Relaxed surfaces of SiO3Cu2 (P6/mmm)

Miller indices refer to the conventional cell with roughly a = 15.6 Å, c = 6.4 Å. A slab's termination, or an adsorbate's site, needn't be the most stable one. Unless it was free, the lattice is the bulk crystal's, which may come from another functional.

A (0001) slab (24 Cu, 36 O and 12 Si atoms), relaxed in r2SCAN:
72
Lattice="15.6495 0 0 -7.8248 13.5529 0 0 0 26.6038" pbc="T T F"
Cu 7.825 3.19 7.47
Cu 6.675 5.181 7.47
Cu 8.974 5.181 7.47
O 7.825 1.896 8.889
O 5.554 5.829 8.889
O 10.095 5.829 8.889
O -2.421 7.637 8.891
O 2.421 7.637 8.891
O 0 11.831 8.891
Cu 7.825 0.053 8.952
Cu 3.958 6.75 8.952
Cu 11.691 6.75 8.952
O 0 7.528 10.09
Si -1.504 8.167 10.084
Si 1.504 8.167 10.084
O -1.306 9.789 10.09
O 1.306 9.789 10.09
Si 0 10.772 10.084
Si 7.825 2.788 10.255
O 6.515 3.761 10.347
O 9.135 3.761 10.347
Si 6.327 5.382 10.255
Si 9.323 5.382 10.255
O 7.825 6.03 10.347
Cu -3.842 6.817 11.398
Cu 3.842 6.817 11.398
Cu 0 13.471 11.398
O 7.825 1.755 11.509
O 5.432 5.899 11.509
O 10.217 5.899 11.509
O -2.257 7.732 11.496
O 2.257 7.732 11.496
O 0 11.642 11.496
Cu 7.825 1.873 13.316
Cu 5.534 5.84 13.316
Cu 10.115 5.84 13.316
Cu -2.29 7.713 13.288
Cu 2.29 7.713 13.288
Cu 0 11.68 13.288
O 7.825 1.911 15.108
O 5.568 5.821 15.108
O 10.082 5.821 15.108
O -2.393 7.654 15.095
O 2.393 7.654 15.095
O 0 11.798 15.095
Cu 7.825 0.082 15.206
Cu 3.983 6.736 15.206
Cu 11.667 6.736 15.206
O 0 7.523 16.257
Si -1.498 8.171 16.349
Si 1.498 8.171 16.349
O -1.31 9.792 16.257
O 1.31 9.792 16.257
Si 0 10.765 16.349
Si 7.825 2.781 16.52
O 6.519 3.764 16.513
O 9.13 3.764 16.513
Si 6.32 5.386 16.52
Si 9.329 5.386 16.52
O 7.825 6.025 16.513
O 7.825 1.722 17.712
O 5.403 5.916 17.712
O 10.246 5.916 17.712
Cu -3.866 6.803 17.652
Cu 3.866 6.803 17.652
O -2.271 7.724 17.715
O 2.271 7.724 17.715
O 0 11.657 17.715
Cu 0 13.5 17.652
Cu -1.15 8.372 19.134
Cu 1.15 8.372 19.134
Cu 0 10.363 19.134

A (0001) slab (24 Cu, 36 O and 12 Si atoms), relaxed in r2SCAN with the first 36 atoms held:
72
Lattice="15.6495 0 0 -7.8248 13.5529 0 0 0 25.2992" pbc="T T F"
Cu 7.825 1.94 10.186
Cu 5.592 5.807 10.186
Cu 10.057 5.807 10.186
Cu -2.232 7.746 10.186
Cu 2.232 7.746 10.186
Cu 0 11.613 10.186
Cu 7.825 0 11.997
O 7.825 1.841 11.996
O 5.507 5.856 11.996
O 10.143 5.856 11.996
Cu -3.912 6.776 11.997
Cu 3.912 6.776 11.997
O -2.318 7.697 11.996
O 2.318 7.697 11.996
O 0 11.712 11.996
Si 7.825 2.795 13.302
O 6.515 3.762 13.302
O 9.134 3.762 13.302
Si 6.333 5.379 13.302
Si 9.316 5.379 13.302
O 7.825 6.03 13.302
O 0 7.523 13.302
Si -1.492 8.174 13.302
Si 1.492 8.174 13.302
O -1.309 9.791 13.302
O 1.309 9.791 13.302
Si 0 10.758 13.302
Cu 7.825 0 14.607
O 7.825 1.841 14.608
O 5.507 5.856 14.608
O 10.143 5.856 14.608
Cu -3.912 6.776 14.607
Cu 3.912 6.776 14.607
O -2.318 7.697 14.608
O 2.318 7.697 14.608
O 0 11.712 14.608
O 6.499 3.752 6.942
O 9.151 3.752 6.942
O 7.825 6.049 6.942
O 0 7.504 6.942
O -1.326 9.801 6.942
O 1.326 9.801 6.942
Si 7.825 2.765 7.027
Si 6.307 5.394 7.027
Si 9.343 5.394 7.027
Si -1.518 8.159 7.027
Si 1.518 8.159 7.027
Si 0 10.788 7.027
Cu 7.825 0 8.332
Cu -3.912 6.776 8.332
Cu 3.912 6.776 8.332
O 7.825 1.847 8.368
O 5.512 5.853 8.368
O 10.138 5.853 8.368
O -2.313 7.7 8.368
O 2.313 7.7 8.368
O 0 11.706 8.368
Cu 7.825 1.898 16.442
Cu 5.556 5.828 16.442
Cu 10.094 5.828 16.442
Cu -2.269 7.725 16.442
Cu 2.269 7.725 16.442
Cu 0 11.655 16.442
Cu 7.825 0 18.229
O 7.825 1.721 18.165
O 5.403 5.916 18.165
O 10.247 5.916 18.165
Cu -3.912 6.776 18.229
Cu 3.912 6.776 18.229
O -2.422 7.637 18.165
O 2.422 7.637 18.165
O 0 11.832 18.165

A (10-10) slab (24 Cu, 36 O and 12 Si atoms), relaxed in r2SCAN with the first 44 atoms held:
72
Lattice="12.4638 0 0 0 15.6495 0 0 0 27.6929" pbc="T T F"
Si 0 6.333 12.449
Si 6.232 6.333 12.449
Si 0 9.316 12.449
Si 6.232 9.316 12.449
O 1.306 5.507 12.926
O 4.926 5.507 12.926
O 7.538 5.507 12.926
O 11.158 5.507 12.926
Cu 3.116 5.592 12.877
Cu 9.348 5.592 12.877
O 1.306 10.143 12.926
Cu 3.116 10.057 12.877
O 4.926 10.143 12.926
O 7.538 10.143 12.926
Cu 9.348 10.057 12.877
O 11.158 10.143 12.926
O 0 7.825 13.1
O 6.232 7.825 13.1
Cu 1.305 3.912 13.846
Cu 4.927 3.912 13.846
Cu 7.537 3.912 13.846
Cu 11.159 3.912 13.846
Cu 1.305 11.737 13.846
Cu 4.927 11.737 13.846
Cu 7.537 11.737 13.846
Cu 11.159 11.737 13.846
O 0 0 14.593
O 6.232 0 14.593
Cu 3.116 2.232 14.816
Cu 9.348 2.232 14.816
O 1.306 2.318 14.767
O 4.926 2.318 14.767
O 7.538 2.318 14.767
O 11.158 2.318 14.767
O 1.306 13.332 14.767
O 4.926 13.332 14.767
O 7.538 13.332 14.767
O 11.158 13.332 14.767
Cu 3.116 13.417 14.816
Cu 9.348 13.417 14.816
Si 0 1.492 15.244
Si 6.232 1.492 15.244
Si 0 14.158 15.244
Si 6.232 14.158 15.244
Cu 8.152 7.825 7.194
Cu 10.543 7.825 7.194
O 1.337 7.825 8.9
O 4.895 7.825 8.9
Cu 3.116 7.825 8.988
O 7.547 7.825 8.982
O 11.149 7.825 8.982
Cu 9.348 7.825 9.283
Si 0.075 7.825 9.85
Si 6.157 7.825 9.85
O 0.004 6.514 10.842
O 6.228 6.514 10.842
O 0.004 9.136 10.842
O 6.228 9.136 10.842
O 6.236 1.311 16.851
O 12.459 1.311 16.851
O 6.236 14.339 16.851
O 12.459 14.339 16.851
Si 6.307 0 17.843
Si 12.389 0 17.843
Cu 3.116 0 18.41
O 1.315 0 18.711
O 4.917 0 18.711
Cu 9.348 0 18.705
O 7.569 0 18.793
O 11.127 0 18.793
Cu 1.921 0 20.499
Cu 4.311 0 20.499

A (11-20) slab (24 Cu, 36 O and 12 Si atoms), relaxed in r2SCAN with the first 20 atoms held:
72
Lattice="6.2319 0 0 0 27.1058 0 0 0 28.1951" pbc="T T F"
Cu 3.116 7.746 11.62
Cu 3.116 19.359 11.62
O 1.306 7.697 11.706
O 4.926 7.697 11.706
O 1.306 19.409 11.706
O 4.926 19.409 11.706
Cu 1.305 6.776 13.3
Cu 4.927 6.776 13.3
Cu 1.305 20.329 13.3
Cu 4.927 20.329 13.3
O 1.306 5.856 14.895
O 4.926 5.856 14.895
O 1.306 21.25 14.895
O 4.926 21.25 14.895
Cu 3.116 5.807 14.98
Cu 3.116 21.299 14.98
Si 0 5.379 15.721
Si 0 21.727 15.721
O 0 3.762 15.903
O 0 23.344 15.903
O 1.355 7.754 7.115
Cu 3.116 7.754 7.107
O 4.877 7.754 7.115
O 1.355 19.352 7.115
Cu 3.116 19.351 7.107
O 4.877 19.352 7.115
Si 0 8.171 7.849
Si 0 18.935 7.849
O 0 9.812 8.096
O 0 17.294 8.096
O 0 7.535 9.382
Si 0 10.745 9.399
Cu 3.116 11.638 9.416
O 1.303 11.724 9.435
O 4.929 11.724 9.435
Cu 1.268 13.553 9.428
Cu 4.964 13.553 9.428
O 1.303 15.382 9.435
O 4.929 15.382 9.435
Cu 3.116 15.468 9.416
Si 0 16.361 9.399
O 0 19.571 9.382
O 0 9.797 10.726
O 0 17.308 10.726
Si 0 8.171 10.855
Si 0 18.935 10.855
Cu 1.304 0 17.206
Cu 4.928 0 17.206
O 1.306 1.84 17.211
O 4.926 1.84 17.211
Cu 3.116 1.938 17.205
Si 0 2.793 17.209
O 0 6.03 17.215
O 0 21.076 17.215
Si 0 24.313 17.209
Cu 3.116 25.168 17.205
O 1.306 25.266 17.211
O 4.926 25.266 17.211
O 0 3.756 18.524
O 0 23.35 18.524
Si 0 5.375 18.701
Si 0 21.731 18.701
Cu 3.116 5.794 19.478
O 1.316 5.859 19.524
O 4.916 5.859 19.524
O 1.316 21.247 19.524
O 4.916 21.247 19.524
Cu 3.116 21.312 19.478
Cu 1.178 6.034 21.411
Cu 5.054 6.034 21.411
Cu 1.178 21.072 21.411
Cu 5.054 21.072 21.411
